Relaxed surfaces of GaOF (Pmmn)

Miller indices refer to the conventional cell with roughly a = 3.8 Å, b = 3.0 Å, c = 6.0 Å. A slab's termination, or an adsorbate's site, needn't be the most stable one. Unless it was free, the lattice is the bulk crystal's, which may come from another functional.

A (001) slab (6 F, 6 Ga and 6 O atoms), relaxed in r2SCAN+rVV10:
18
Lattice="2.9899 0 0 0 3.7673 0 0 0 29.4525" pbc="T T F"
F 0.747 0.942 6.969
Ga 2.242 0.942 8.181
O 2.242 2.825 8.577
O 0.747 0.942 9.568
Ga 0.747 2.825 9.965
F 2.242 2.825 11.176
F 0.747 0.942 12.623
Ga 2.242 0.942 13.834
O 2.242 2.825 14.233
O 0.747 0.942 15.219
Ga 0.747 2.825 15.618
F 2.242 2.825 16.83
F 0.747 0.942 18.276
Ga 2.242 0.942 19.488
O 2.242 2.825 19.885
O 0.747 0.942 20.876
Ga 0.747 2.825 21.272
F 2.242 2.825 22.483

A (001) slab (8 F, 8 Ga and 8 O atoms), relaxed in r2SCAN+rVV10 with the first 10 atoms held:
24
Lattice="2.9899 0 0 0 3.7673 0 0 0 35.1045" pbc="T T F"
Ga 2.242 0.942 13.834
O 2.242 2.825 14.233
O 0.747 0.942 15.219
Ga 0.747 2.825 15.619
F 2.242 2.825 16.83
F 0.747 0.942 18.274
Ga 2.242 0.942 19.486
O 2.242 2.825 19.885
O 0.747 0.942 20.871
Ga 0.747 2.825 21.271
F 0.747 0.942 6.969
Ga 2.242 0.942 8.181
O 2.242 2.825 8.577
O 0.747 0.942 9.568
Ga 0.747 2.825 9.965
F 2.242 2.825 11.176
F 0.747 0.942 12.623
F 2.242 2.825 22.482
F 0.747 0.942 23.928
Ga 2.242 0.942 25.14
O 2.242 2.825 25.537
O 0.747 0.942 26.528
Ga 0.747 2.825 26.924
F 2.242 2.825 28.135
